Relaxed structures from a DFT study of these cases:
- a 2-atom In cluster on bare tetragonal W2N(001), of the β-Mo2N type
- a single In adatom on bare tetragonal W2N(001), of the β-Mo2N type
- a 3-atom In cluster on bare tetragonal W2N(001), of the β-Mo2N type
- a 4-atom In cluster on bare tetragonal W2N(001), of the β-Mo2N type
- a 5-atom In cluster on bare tetragonal W2N(001), of the β-Mo2N type
- a 6-atom In cluster on bare tetragonal W2N(001), of the β-Mo2N type

They can include metastable forms and reference structures, such as a clean host or a free molecule. Learned potentials proposed many of the starting structures, and made any amorphous part.

A slab (In5N32W64), relaxed in PBEsol with the first 48 atoms held:
101
Lattice="12.1025 0 0 0 12.1025 0 0 0 24.8" pbc="T T F"
W 3.026 0 2
W 9.077 0 2
W 0 3.026 2
W 6.051 3.026 2
W 3.026 6.051 2
W 9.077 6.051 2
W 0 9.077 2
W 6.051 9.077 2
N 4.538 1.513 2.143
N 10.59 1.513 2.143
N 1.513 4.538 2.143
N 7.564 4.538 2.143
N 4.538 7.564 2.143
N 10.59 7.564 2.143
N 1.513 10.59 2.143
N 7.564 10.59 2.143
W 0 0 2.286
W 6.051 0 2.286
W 3.026 3.026 2.286
W 9.077 3.026 2.286
W 0 6.051 2.286
W 6.051 6.051 2.286
W 3.026 9.077 2.286
W 9.077 9.077 2.286
W 1.513 1.513 3.96
W 7.564 1.513 3.96
W 4.538 4.538 3.96
W 10.59 4.538 3.96
W 1.513 7.564 3.96
W 7.564 7.564 3.96
W 4.538 10.59 3.96
W 10.59 10.59 3.96
N 3.026 0 4.103
N 9.077 0 4.103
N 0 3.026 4.103
N 6.051 3.026 4.103
N 3.026 6.051 4.103
N 9.077 6.051 4.103
N 0 9.077 4.103
N 6.051 9.077 4.103
W 4.538 1.513 4.246
W 10.59 1.513 4.246
W 1.513 4.538 4.246
W 7.564 4.538 4.246
W 4.538 7.564 4.246
W 10.59 7.564 4.246
W 1.513 10.59 4.246
W 7.564 10.59 4.246
W 0 6.051 5.922
W 0 0 6.086
W 6.051 0 6.117
N 1.512 1.513 6.058
N 7.57 1.519 6.066
W 3.041 3.01 6.118
W 9.088 3.036 6.143
N 4.538 4.54 6.058
N 10.607 4.555 6.077
W 6.051 6.051 6.086
N 1.496 7.547 6.077
N 7.564 7.563 6.058
W 3.015 9.066 6.143
W 9.061 9.093 6.117
N 4.533 10.584 6.066
N 10.591 10.589 6.058
W 3.024 0 6.316
W 9.078 -0.001 6.316
W 6.05 3.027 6.316
W 12.066 2.987 6.311
W 9.038 6.014 6.311
W 3.063 6.087 6.311
W 0.036 9.115 6.311
W 6.051 9.075 6.316
W 4.571 1.48 7.954
W 10.633 1.491 8.013
W 1.468 4.584 7.964
W 7.542 4.581 8.013
N 0.001 6.052 7.98
W 4.561 7.522 8.013
W 10.635 7.52 7.963
W 1.471 10.612 8.013
W 7.532 10.623 7.954
W 7.535 1.483 8.054
W 1.532 1.582 8.091
W 10.45 4.398 8.118
W 4.47 4.52 8.091
W 7.633 7.584 8.091
W 1.653 7.704 8.118
W 10.571 10.522 8.091
W 4.568 10.62 8.054
N 0 0.001 8.21
N 6.052 6.051 8.21
N 8.982 2.931 8.312
N 3.102 2.95 8.271
N 3.121 9.172 8.312
N 9.002 9.153 8.27
N 6.051 0 8.378
In 0.047 3.029 10.022
In 3.023 6.005 10.022
In 9.08 6.098 10.021
In 12.056 9.074 10.021
In 0 6.051 10.699

A slab (In5N32W64), relaxed in PBEsol with the first 48 atoms held:
101
Lattice="12.1025 0 0 0 12.1025 0 0 0 24.8" pbc="T T F"
W 3.026 0 2
W 9.077 0 2
W 0 3.026 2
W 6.051 3.026 2
W 3.026 6.051 2
W 9.077 6.051 2
W 0 9.077 2
W 6.051 9.077 2
N 4.538 1.513 2.143
N 10.59 1.513 2.143
N 1.513 4.538 2.143
N 7.564 4.538 2.143
N 4.538 7.564 2.143
N 10.59 7.564 2.143
N 1.513 10.59 2.143
N 7.564 10.59 2.143
W 0 0 2.286
W 6.051 0 2.286
W 3.026 3.026 2.286
W 9.077 3.026 2.286
W 0 6.051 2.286
W 6.051 6.051 2.286
W 3.026 9.077 2.286
W 9.077 9.077 2.286
W 1.513 1.513 3.96
W 7.564 1.513 3.96
W 4.538 4.538 3.96
W 10.59 4.538 3.96
W 1.513 7.564 3.96
W 7.564 7.564 3.96
W 4.538 10.59 3.96
W 10.59 10.59 3.96
N 3.026 0 4.103
N 9.077 0 4.103
N 0 3.026 4.103
N 6.051 3.026 4.103
N 3.026 6.051 4.103
N 9.077 6.051 4.103
N 0 9.077 4.103
N 6.051 9.077 4.103
W 4.538 1.513 4.246
W 10.59 1.513 4.246
W 1.513 4.538 4.246
W 7.564 4.538 4.246
W 4.538 7.564 4.246
W 10.59 7.564 4.246
W 1.513 10.59 4.246
W 7.564 10.59 4.246
W 6.042 6.051 5.978
W -0.001 0.005 6.123
W 6.054 0 6.098
N 1.516 1.521 6.068
N 7.564 1.506 6.056
W 3.033 3.043 6.134
W 9.08 2.998 6.119
N 4.548 4.548 6.066
N 10.589 4.534 6.059
W 0.009 6.059 6.119
N 7.548 7.548 6.074
N 1.515 7.564 6.069
W 3.017 9.086 6.12
W 9.055 9.066 6.143
N 4.543 10.585 6.063
N 10.583 10.583 6.067
W 9.101 0.019 6.316
W 6.029 2.998 6.309
W 12.08 3.012 6.315
W 2.994 6.031 6.31
W 9.106 6.083 6.311
W 6.085 9.101 6.317
W 12.1 9.085 6.317
W 3.018 12.098 6.318
W 4.578 1.508 8.007
W 10.608 1.506 7.973
W 10.567 4.549 8.048
W 1.506 4.58 8.017
W 7.559 4.559 7.968
N 6.047 6.051 8.023
W 4.561 7.535 8.009
W 10.612 7.559 7.971
W 1.493 10.61 7.965
W 7.528 10.59 8.018
W 1.488 1.481 8.057
W 7.571 1.577 8.09
W 4.418 4.429 8.109
W 1.538 7.545 8.091
W 7.689 7.685 8.117
W 4.527 10.541 8.083
W 10.61 10.608 8.057
N 6.061 0.002 8.224
N 2.938 2.95 8.294
N 9.141 3.007 8.296
N 12.061 6.064 8.291
N 2.956 9.129 8.266
N 9.177 9.13 8.342
N 12.09 0.001 8.366
In 6.064 3.036 10.029
In 2.999 5.995 10.067
In 6.088 9.147 10.082
In 6.864 5.986 10.452
In 4.631 7.452 11.828

A slab (In5N32W64, net moment 0.2 μB), relaxed in r2SCAN+rVV10 with the first 48 atoms held:
101
Lattice="12.1025 0 0 0 12.1025 0 0 0 24.8" pbc="T T F"
W 3.026 0 2
W 9.077 0 2
W 0 3.026 2
W 6.051 3.026 2
W 3.026 6.051 2
W 9.077 6.051 2
W 0 9.077 2
W 6.051 9.077 2
N 4.538 1.513 2.143
N 10.59 1.513 2.143
N 1.513 4.538 2.143
N 7.564 4.538 2.143
N 4.538 7.564 2.143
N 10.59 7.564 2.143
N 1.513 10.59 2.143
N 7.564 10.59 2.143
W 0 0 2.286
W 6.051 0 2.286
W 3.026 3.026 2.286
W 9.077 3.026 2.286
W 0 6.051 2.286
W 6.051 6.051 2.286
W 3.026 9.077 2.286
W 9.077 9.077 2.286
W 1.513 1.513 3.96
W 7.564 1.513 3.96
W 4.538 4.538 3.96
W 10.59 4.538 3.96
W 1.513 7.564 3.96
W 7.564 7.564 3.96
W 4.538 10.59 3.96
W 10.59 10.59 3.96
N 3.026 0 4.103
N 9.077 0 4.103
N 0 3.026 4.103
N 6.051 3.026 4.103
N 3.026 6.051 4.103
N 9.077 6.051 4.103
N 0 9.077 4.103
N 6.051 9.077 4.103
W 4.538 1.513 4.246
W 10.59 1.513 4.246
W 1.513 4.538 4.246
W 7.564 4.538 4.246
W 4.538 7.564 4.246
W 10.59 7.564 4.246
W 1.513 10.59 4.246
W 7.564 10.59 4.246
W 0 6.051 5.888
W 0 0 6.058
W 6.051 0 6.12
N 1.511 1.51 6.068
N 7.572 1.521 6.071
W 3.047 3.004 6.127
N 4.541 4.54 6.067
N 10.614 4.563 6.091
W 6.051 6.051 6.058
N 1.489 7.54 6.092
N 7.561 7.563 6.067
W 9.055 9.099 6.126
N 4.531 10.582 6.071
N 10.591 10.592 6.067
W 9.09 3.039 6.157
W 3.012 9.064 6.157
W 9.08 0.004 6.333
W 6.055 3.029 6.333
W 12.052 2.974 6.334
W 9.026 6.001 6.333
W 3.077 6.102 6.333
W 0.05 9.128 6.333
W 6.047 9.073 6.333
W 3.022 12.098 6.333
W 4.582 1.47 7.951
W 10.651 1.483 8.025
W 1.451 4.602 7.962
W 7.534 4.6 8.025
N 0 6.052 7.959
W 4.57 7.504 8.025
W 10.653 7.502 7.962
W 1.452 10.621 8.026
W 7.521 10.633 7.951
W 7.537 1.486 8.066
W 1.553 1.609 8.111
W 10.429 4.378 8.14
W 4.444 4.5 8.11
W 7.661 7.604 8.11
W 1.674 7.725 8.14
W 10.551 10.495 8.11
W 4.566 10.617 8.067
N 0 0.001 8.19
N 6.052 6.052 8.189
N 3.112 2.941 8.306
N 8.965 2.914 8.344
N 3.138 9.189 8.344
N 8.993 9.162 8.306
N 6.052 0 8.41
In 0.063 3.04 10.048
In 3.013 5.989 10.049
In 9.091 6.114 10.049
In 12.04 9.063 10.049
In 0.001 6.051 10.698

A slab (In5N32W64), relaxed in RPBE with the first 48 atoms held:
101
Lattice="12.1025 0 0 0 12.1025 0 0 0 24.8" pbc="T T F"
W 3.026 0 2
W 9.077 0 2
W 0 3.026 2
W 6.051 3.026 2
W 3.026 6.051 2
W 9.077 6.051 2
W 0 9.077 2
W 6.051 9.077 2
N 4.538 1.513 2.143
N 10.59 1.513 2.143
N 1.513 4.538 2.143
N 7.564 4.538 2.143
N 4.538 7.564 2.143
N 10.59 7.564 2.143
N 1.513 10.59 2.143
N 7.564 10.59 2.143
W 0 0 2.286
W 6.051 0 2.286
W 3.026 3.026 2.286
W 9.077 3.026 2.286
W 0 6.051 2.286
W 6.051 6.051 2.286
W 3.026 9.077 2.286
W 9.077 9.077 2.286
W 1.513 1.513 3.96
W 7.564 1.513 3.96
W 4.538 4.538 3.96
W 10.59 4.538 3.96
W 1.513 7.564 3.96
W 7.564 7.564 3.96
W 4.538 10.59 3.96
W 10.59 10.59 3.96
N 3.026 0 4.103
N 9.077 0 4.103
N 0 3.026 4.103
N 6.051 3.026 4.103
N 3.026 6.051 4.103
N 9.077 6.051 4.103
N 0 9.077 4.103
N 6.051 9.077 4.103
W 4.538 1.513 4.246
W 10.59 1.513 4.246
W 1.513 4.538 4.246
W 7.564 4.538 4.246
W 4.538 7.564 4.246
W 10.59 7.564 4.246
W 1.513 10.59 4.246
W 7.564 10.59 4.246
W 0 6.051 6.008
N 1.514 1.512 6.12
N 7.57 1.518 6.13
N 4.538 4.537 6.12
N 10.601 4.55 6.123
N 1.501 7.552 6.123
N 7.564 7.565 6.12
N 4.533 10.584 6.13
N 10.589 10.59 6.12
W 0 0 6.169
W 6.051 0 6.197
W 3.035 3.016 6.201
W 9.092 3.04 6.222
W 6.051 6.051 6.17
W 3.011 9.062 6.222
W 9.067 9.087 6.2
W 9.081 0.004 6.405
W 6.055 3.03 6.405
W 12.07 2.986 6.398
W 9.038 6.018 6.398
W 3.064 6.084 6.398
W 0.033 9.116 6.398
W 6.047 9.073 6.405
W 3.022 12.098 6.406
W 4.569 1.483 8.066
W 10.626 1.502 8.127
W 1.467 4.585 8.084
W 7.553 4.574 8.127
N 0 6.051 8.108
W 4.549 7.528 8.127
W 10.636 7.518 8.083
W 1.477 10.6 8.128
W 7.534 10.62 8.066
W 7.538 1.487 8.161
W 1.518 1.578 8.199
W 10.49 4.439 8.225
W 4.474 4.533 8.199
W 7.629 7.569 8.199
W 1.613 7.664 8.225
W 10.584 10.524 8.199
W 4.564 10.615 8.161
N 0 0 8.351
N 3.092 2.96 8.413
N 6.051 6.051 8.351
N 9.011 9.143 8.413
N 6.051 0 8.544
N 9 2.949 8.452
N 3.103 9.154 8.452
In 0.06 3.031 10.282
In 3.021 5.992 10.282
In 9.082 6.111 10.282
In 12.043 9.072 10.282
In 0 6.051 11.255

A slab (In5N32W64, net moment 0.1 μB), relaxed in r2SCAN+rVV10 with the first 48 atoms held:
101
Lattice="12.1025 0 0 0 12.1025 0 0 0 24.8" pbc="T T F"
W 3.026 0 2
W 9.077 0 2
W 0 3.026 2
W 6.051 3.026 2
W 3.026 6.051 2
W 9.077 6.051 2
W 0 9.077 2
W 6.051 9.077 2
N 4.538 1.513 2.143
N 10.59 1.513 2.143
N 1.513 4.538 2.143
N 7.564 4.538 2.143
N 4.538 7.564 2.143
N 10.59 7.564 2.143
N 1.513 10.59 2.143
N 7.564 10.59 2.143
W 0 0 2.286
W 6.051 0 2.286
W 3.026 3.026 2.286
W 9.077 3.026 2.286
W 0 6.051 2.286
W 6.051 6.051 2.286
W 3.026 9.077 2.286
W 9.077 9.077 2.286
W 1.513 1.513 3.96
W 7.564 1.513 3.96
W 4.538 4.538 3.96
W 10.59 4.538 3.96
W 1.513 7.564 3.96
W 7.564 7.564 3.96
W 4.538 10.59 3.96
W 10.59 10.59 3.96
N 3.026 0 4.103
N 9.077 0 4.103
N 0 3.026 4.103
N 6.051 3.026 4.103
N 3.026 6.051 4.103
N 9.077 6.051 4.103
N 0 9.077 4.103
N 6.051 9.077 4.103
W 4.538 1.513 4.246
W 10.59 1.513 4.246
W 1.513 4.538 4.246
W 7.564 4.538 4.246
W 4.538 7.564 4.246
W 10.59 7.564 4.246
W 1.513 10.59 4.246
W 7.564 10.59 4.246
W 6.043 6.051 5.947
W 12.101 0.006 6.123
N 1.519 1.524 6.074
N 7.562 1.5 6.064
W 3.035 3.047 6.145
W 9.082 2.992 6.128
N 10.588 4.532 6.063
N 4.556 4.557 6.08
W 0.011 6.058 6.105
N 7.54 7.539 6.088
N 1.515 7.566 6.074
W 3.015 9.09 6.126
N 4.543 10.585 6.07
N 10.579 10.58 6.072
W 6.054 12.101 6.069
W 9.054 9.066 6.151
W 9.107 0.023 6.336
W 6.021 2.992 6.328
W 12.079 3.011 6.331
W 2.984 6.022 6.332
W 9.113 6.092 6.329
W 6.096 9.11 6.338
W 12.101 9.088 6.331
W 3.017 12.099 6.336
W 4.599 1.498 8.014
W 10.615 1.497 7.977
W 1.498 4.595 8.028
W 7.543 4.574 7.971
N 6.045 6.051 8.005
W 4.575 7.517 8.016
W 10.618 7.548 7.973
W 1.484 10.616 7.965
W 7.51 10.596 8.026
W 1.49 1.479 8.069
W 7.595 1.616 8.107
W 4.386 4.394 8.129
W 10.556 4.543 8.057
W 1.557 7.553 8.105
W 7.721 7.715 8.137
W 4.51 10.513 8.098
W 10.616 10.612 8.068
N 6.066 0.003 8.198
N 2.918 2.926 8.326
N 9.157 3.015 8.331
N 12.06 6.066 8.29
N 2.945 9.132 8.294
N 12.091 0.003 8.398
N 9.204 9.151 8.373
In 6.072 3.06 10.054
In 2.994 5.99 10.089
In 6.091 9.149 10.108
In 6.92 6.019 10.454
In 4.645 7.427 11.834

A slab (In5N32W64), relaxed in RPBE with the first 48 atoms held:
101
Lattice="12.1025 0 0 0 12.1025 0 0 0 24.8" pbc="T T F"
W 3.026 0 2
W 9.077 0 2
W 0 3.026 2
W 6.051 3.026 2
W 3.026 6.051 2
W 9.077 6.051 2
W 0 9.077 2
W 6.051 9.077 2
N 4.538 1.513 2.143
N 10.59 1.513 2.143
N 1.513 4.538 2.143
N 7.564 4.538 2.143
N 4.538 7.564 2.143
N 10.59 7.564 2.143
N 1.513 10.59 2.143
N 7.564 10.59 2.143
W 0 0 2.286
W 6.051 0 2.286
W 3.026 3.026 2.286
W 9.077 3.026 2.286
W 0 6.051 2.286
W 6.051 6.051 2.286
W 3.026 9.077 2.286
W 9.077 9.077 2.286
W 1.513 1.513 3.96
W 7.564 1.513 3.96
W 4.538 4.538 3.96
W 10.59 4.538 3.96
W 1.513 7.564 3.96
W 7.564 7.564 3.96
W 4.538 10.59 3.96
W 10.59 10.59 3.96
N 3.026 0 4.103
N 9.077 0 4.103
N 0 3.026 4.103
N 6.051 3.026 4.103
N 3.026 6.051 4.103
N 9.077 6.051 4.103
N 0 9.077 4.103
N 6.051 9.077 4.103
W 4.538 1.513 4.246
W 10.59 1.513 4.246
W 1.513 4.538 4.246
W 7.564 4.538 4.246
W 4.538 7.564 4.246
W 10.59 7.564 4.246
W 1.513 10.59 4.246
W 7.564 10.59 4.246
N 1.519 1.52 6.133
N 7.563 1.507 6.119
N 4.546 4.548 6.125
N 10.589 4.536 6.121
W 6.041 6.051 6.069
N 1.517 7.565 6.132
N 7.549 7.551 6.134
N 4.542 10.585 6.124
N 10.581 10.582 6.131
W 0 0.002 6.198
W 6.054 -0.001 6.18
W 3.038 3.047 6.217
W 9.073 3.004 6.199
W 0.012 6.059 6.199
W 3.02 9.082 6.2
W 9.052 9.065 6.225
W 9.097 0.015 6.404
W 6.035 3.002 6.399
W 12.085 3.012 6.396
W 2.998 6.033 6.402
W 9.105 6.078 6.398
W 6.079 9.099 6.406
W 12.098 9.082 6.403
W 3.018 12.099 6.403
W 4.572 1.508 8.117
W 10.608 1.504 8.082
W 10.576 4.539 8.149
W 1.509 4.574 8.134
W 7.556 4.559 8.094
W 4.554 7.542 8.133
W 10.606 7.558 8.081
W 1.494 10.611 8.076
W 7.531 10.584 8.134
W 1.486 1.479 8.163
W 7.571 1.576 8.196
W 4.438 4.435 8.221
N 6.049 6.052 8.16
W 1.537 7.535 8.201
W 7.674 7.671 8.232
W 4.532 10.546 8.189
W 10.608 10.609 8.163
N 6.062 0.001 8.362
N 2.943 2.95 8.435
N 9.141 3.01 8.447
N 12.058 6.061 8.44
N 2.956 9.128 8.407
N 12.089 0 8.528
N 9.173 9.127 8.492
In 6.068 2.999 10.297
In 3.009 5.994 10.295
In 6.079 9.171 10.321
In 6.911 5.992 10.718
In 4.606 7.483 12.252

A slab (In6N32W64), relaxed in PBEsol with the first 48 atoms held:
102
Lattice="12.1025 0 0 0 12.1025 0 0 0 24.8" pbc="T T F"
W 3.026 0 2
W 9.077 0 2
W 0 3.026 2
W 6.051 3.026 2
W 3.026 6.051 2
W 9.077 6.051 2
W 0 9.077 2
W 6.051 9.077 2
N 4.538 1.513 2.143
N 10.59 1.513 2.143
N 1.513 4.538 2.143
N 7.564 4.538 2.143
N 4.538 7.564 2.143
N 10.59 7.564 2.143
N 1.513 10.59 2.143
N 7.564 10.59 2.143
W 0 0 2.286
W 6.051 0 2.286
W 3.026 3.026 2.286
W 9.077 3.026 2.286
W 0 6.051 2.286
W 6.051 6.051 2.286
W 3.026 9.077 2.286
W 9.077 9.077 2.286
W 1.513 1.513 3.96
W 7.564 1.513 3.96
W 4.538 4.538 3.96
W 10.59 4.538 3.96
W 1.513 7.564 3.96
W 7.564 7.564 3.96
W 4.538 10.59 3.96
W 10.59 10.59 3.96
N 3.026 0 4.103
N 9.077 0 4.103
N 0 3.026 4.103
N 6.051 3.026 4.103
N 3.026 6.051 4.103
N 9.077 6.051 4.103
N 0 9.077 4.103
N 6.051 9.077 4.103
W 4.538 1.513 4.246
W 10.59 1.513 4.246
W 1.513 4.538 4.246
W 7.564 4.538 4.246
W 4.538 7.564 4.246
W 10.59 7.564 4.246
W 1.513 10.59 4.246
W 7.564 10.59 4.246
W 9.086 9.068 5.907
W 6.043 0.008 5.964
N 1.508 1.506 6.068
N 7.556 1.51 6.058
W 3.032 3.019 6.125
W 9.078 3.02 6.142
N 4.546 4.543 6.068
N 10.587 4.537 6.063
W 0.018 6.032 6.107
W 6.062 6.064 6.148
N 1.515 7.567 6.063
N 7.579 7.577 6.073
W 3.031 9.076 6.142
N 4.542 10.598 6.059
N 10.577 10.575 6.073
W 12.09 12.092 6.148
W 9.126 0.057 6.305
W 0.009 3.033 6.32
W 6.065 3.034 6.32
W 3.017 6.042 6.32
W 9.039 6.017 6.313
W 5.993 9.027 6.305
W 0.034 9.115 6.313
W 3.017 12.088 6.32
W 7.593 10.561 7.907
N 6.038 0.013 7.998
W 4.54 1.511 7.978
W 10.569 1.512 8.035
W 1.537 4.514 7.966
W 7.592 4.549 8.026
W 4.539 7.584 8.034
W 10.552 7.601 7.959
N 9.084 9.07 7.951
W 1.502 10.561 8.027
W 1.543 1.548 8.056
W 7.629 1.543 8.093
W 4.503 4.508 8.056
W 10.583 4.588 8.097
W 7.445 7.477 8.118
W 1.462 7.57 8.097
W 4.508 10.525 8.094
W 10.676 10.708 8.118
N 0.073 5.978 8.248
N 0.081 0.081 8.316
N 9.11 3.052 8.287
N 5.97 5.971 8.316
N 2.999 9.043 8.287
N 3.027 3.023 8.367
In 9.13 6.066 10.034
In 12.088 9.023 10.034
In 6.107 9.169 10.055
In 8.984 12.047 10.056
In 5.791 0.259 10.386
In 9.085 9.069 10.752

A slab (In6N32W64), relaxed in PBEsol with the first 48 atoms held:
102
Lattice="12.1025 0 0 0 12.1025 0 0 0 24.8" pbc="T T F"
W 3.026 0 2
W 9.077 0 2
W 0 3.026 2
W 6.051 3.026 2
W 3.026 6.051 2
W 9.077 6.051 2
W 0 9.077 2
W 6.051 9.077 2
N 4.538 1.513 2.143
N 10.59 1.513 2.143
N 1.513 4.538 2.143
N 7.564 4.538 2.143
N 4.538 7.564 2.143
N 10.59 7.564 2.143
N 1.513 10.59 2.143
N 7.564 10.59 2.143
W 0 0 2.286
W 6.051 0 2.286
W 3.026 3.026 2.286
W 9.077 3.026 2.286
W 0 6.051 2.286
W 6.051 6.051 2.286
W 3.026 9.077 2.286
W 9.077 9.077 2.286
W 1.513 1.513 3.96
W 7.564 1.513 3.96
W 4.538 4.538 3.96
W 10.59 4.538 3.96
W 1.513 7.564 3.96
W 7.564 7.564 3.96
W 4.538 10.59 3.96
W 10.59 10.59 3.96
N 3.026 0 4.103
N 9.077 0 4.103
N 0 3.026 4.103
N 6.051 3.026 4.103
N 3.026 6.051 4.103
N 9.077 6.051 4.103
N 0 9.077 4.103
N 6.051 9.077 4.103
W 4.538 1.513 4.246
W 10.59 1.513 4.246
W 1.513 4.538 4.246
W 7.564 4.538 4.246
W 4.538 7.564 4.246
W 10.59 7.564 4.246
W 1.513 10.59 4.246
W 7.564 10.59 4.246
W 3.042 3.02 5.943
W 12.097 6.068 5.944
W 0.003 0.013 6.148
N 1.529 1.522 6.071
N 7.568 1.514 6.068
W 9.09 3.029 6.147
N 4.532 4.53 6.061
N 10.598 4.554 6.07
W 6.042 6.048 6.145
N 1.504 7.558 6.06
N 7.556 7.558 6.064
W 3.023 9.067 6.144
W 9.055 9.078 6.115
N 4.533 10.581 6.064
N 10.59 10.594 6.068
W 6.052 12.08 6.116
W 12.04 2.963 6.298
W 6.068 3.051 6.316
W 9.059 6.032 6.315
W 3.086 6.111 6.305
W 0.026 9.094 6.316
W 6.067 9.093 6.321
W 3.007 12.085 6.316
W 9.064 12.09 6.323
W 1.507 4.531 7.895
W 4.524 1.529 7.971
W 10.6 1.525 8.035
N 3.02 3.01 7.982
W 7.581 4.571 8.023
N 12.086 6.046 7.983
W 4.529 7.556 8.039
W 10.605 7.551 7.971
W 1.547 10.605 8.023
W 7.57 10.595 7.974
W 1.395 1.425 8.112
W 7.525 1.504 8.055
W 10.505 4.422 8.111
W 4.585 4.622 8.102
W 1.595 7.608 8.101
W 7.616 7.572 8.094
W 4.548 10.642 8.094
W 10.582 10.551 8.055
N 9 2.951 8.318
N 6.088 6.097 8.294
N 3.071 9.113 8.293
N 9.058 9.117 8.307
N 12.027 12.024 8.319
N 6.092 12.084 8.308
In 0.112 3.138 10.029
In 2.965 5.991 10.077
In 9.054 6.077 10.067
In 3.052 12.08 10.066
In 3.361 2.977 10.486
In 12.053 6.385 10.488

A slab (In6N32W64), relaxed in PBEsol with the first 48 atoms held:
102
Lattice="12.1025 0 0 0 12.1025 0 0 0 24.8" pbc="T T F"
W 3.026 0 2
W 9.077 0 2
W 0 3.026 2
W 6.051 3.026 2
W 3.026 6.051 2
W 9.077 6.051 2
W 0 9.077 2
W 6.051 9.077 2
N 4.538 1.513 2.143
N 10.59 1.513 2.143
N 1.513 4.538 2.143
N 7.564 4.538 2.143
N 4.538 7.564 2.143
N 10.59 7.564 2.143
N 1.513 10.59 2.143
N 7.564 10.59 2.143
W 0 0 2.286
W 6.051 0 2.286
W 3.026 3.026 2.286
W 9.077 3.026 2.286
W 0 6.051 2.286
W 6.051 6.051 2.286
W 3.026 9.077 2.286
W 9.077 9.077 2.286
W 1.513 1.513 3.96
W 7.564 1.513 3.96
W 4.538 4.538 3.96
W 10.59 4.538 3.96
W 1.513 7.564 3.96
W 7.564 7.564 3.96
W 4.538 10.59 3.96
W 10.59 10.59 3.96
N 3.026 0 4.103
N 9.077 0 4.103
N 0 3.026 4.103
N 6.051 3.026 4.103
N 3.026 6.051 4.103
N 9.077 6.051 4.103
N 0 9.077 4.103
N 6.051 9.077 4.103
W 4.538 1.513 4.246
W 10.59 1.513 4.246
W 1.513 4.538 4.246
W 7.564 4.538 4.246
W 4.538 7.564 4.246
W 10.59 7.564 4.246
W 1.513 10.59 4.246
W 7.564 10.59 4.246
W 9.076 9.077 5.955
W 6.037 0.015 6.119
N 1.505 1.507 6.063
N 7.566 1.513 6.053
W 3.025 3.027 6.114
W 9.077 3.026 6.083
N 4.544 4.547 6.063
N 10.588 4.543 6.061
W 0.008 6.043 6.12
W 6.064 6.064 6.138
N 1.509 7.567 6.061
N 7.581 7.581 6.083
W 3.026 9.077 6.083
N 4.539 10.588 6.053
N 10.572 10.573 6.083
W 12.089 12.09 6.138
W 3.044 0.019 6.308
W 9.105 0.029 6.31
W 0.008 3.03 6.311
W 6.032 3.007 6.307
W 3.02 6.043 6.311
W 9.05 6.021 6.31
W 6.022 9.048 6.31
W 0.03 9.104 6.311
W 4.51 1.542 7.965
W 10.554 1.539 8.001
W 1.537 4.514 7.956
W 7.609 4.525 8.007
W 4.512 7.6 8.001
W 10.559 7.595 8.005
N 9.081 9.073 8.01
W 1.526 10.544 8.007
W 7.6 10.554 7.987
W 1.543 1.539 8.05
W 7.548 1.459 8.085
W 4.511 4.509 8.05
W 10.608 4.594 8.082
W 7.418 7.415 8.121
W 1.457 7.545 8.082
W 4.592 10.606 8.085
W 10.739 10.736 8.121
N 9.074 3.025 8.207
N 3.026 9.08 8.207
N 0.098 0.101 8.307
N 5.98 0.071 8.271
N 0.066 5.986 8.276
N 5.951 5.953 8.307
N 3.024 3.028 8.37
In 9.063 0.077 10.018
In 5.974 9.09 10.018
In 9.027 5.964 10.068
In 0.087 9.126 10.068
In 8.947 9.206 10.572
In 10.87 7.284 11.802

A slab (In6N32W64), relaxed in PBEsol with the first 48 atoms held:
102
Lattice="12.1025 0 0 0 12.1025 0 0 0 24.8" pbc="T T F"
W 3.026 0 2
W 9.077 0 2
W 0 3.026 2
W 6.051 3.026 2
W 3.026 6.051 2
W 9.077 6.051 2
W 0 9.077 2
W 6.051 9.077 2
N 4.538 1.513 2.143
N 10.59 1.513 2.143
N 1.513 4.538 2.143
N 7.564 4.538 2.143
N 4.538 7.564 2.143
N 10.59 7.564 2.143
N 1.513 10.59 2.143
N 7.564 10.59 2.143
W 0 0 2.286
W 6.051 0 2.286
W 3.026 3.026 2.286
W 9.077 3.026 2.286
W 0 6.051 2.286
W 6.051 6.051 2.286
W 3.026 9.077 2.286
W 9.077 9.077 2.286
W 1.513 1.513 3.96
W 7.564 1.513 3.96
W 4.538 4.538 3.96
W 10.59 4.538 3.96
W 1.513 7.564 3.96
W 7.564 7.564 3.96
W 4.538 10.59 3.96
W 10.59 10.59 3.96
N 3.026 0 4.103
N 9.077 0 4.103
N 0 3.026 4.103
N 6.051 3.026 4.103
N 3.026 6.051 4.103
N 9.077 6.051 4.103
N 0 9.077 4.103
N 6.051 9.077 4.103
W 4.538 1.513 4.246
W 10.59 1.513 4.246
W 1.513 4.538 4.246
W 7.564 4.538 4.246
W 4.538 7.564 4.246
W 10.59 7.564 4.246
W 1.513 10.59 4.246
W 7.564 10.59 4.246
W 9.077 9.077 5.958
W 6.037 0.014 6.12
N 1.505 1.507 6.063
N 7.566 1.513 6.053
W 3.025 3.027 6.115
W 9.077 3.025 6.083
N 4.544 4.546 6.063
N 10.587 4.542 6.06
W 0.007 6.044 6.119
W 6.063 6.065 6.138
N 1.509 7.567 6.06
N 7.58 7.581 6.08
W 3.026 9.077 6.083
N 4.538 10.588 6.053
N 10.573 10.573 6.08
W 12.089 12.091 6.137
W 3.044 0.02 6.308
W 9.104 0.03 6.31
W 0.006 3.03 6.311
W 6.031 3.008 6.308
W 3.022 6.045 6.311
W 9.05 6.021 6.31
W 6.022 9.05 6.31
W 0.03 9.104 6.31
W 4.511 1.541 7.965
W 10.555 1.537 8.001
W 1.536 4.516 7.957
W 7.608 4.527 8.008
W 4.514 7.599 8.002
W 10.561 7.593 8.005
N 9.081 9.073 8.011
W 1.524 10.546 8.008
W 7.599 10.554 7.99
W 1.542 1.542 8.05
W 7.55 1.462 8.085
W 4.509 4.509 8.05
W 10.606 4.593 8.081
W 7.421 7.419 8.118
W 1.458 7.547 8.081
W 4.589 10.604 8.085
W 10.735 10.733 8.119
N 9.074 3.026 8.207
N 3.025 9.08 8.207
N 0.095 0.1 8.305
N 5.979 0.072 8.27
N 0.064 5.988 8.274
N 5.952 5.956 8.305
N 3.023 3.028 8.371
In 9.06 0.071 10.017
In 5.98 9.094 10.017
In 9.022 5.961 10.066
In 0.09 9.131 10.066
In 8.96 9.194 10.584
In 10.894 7.259 11.786
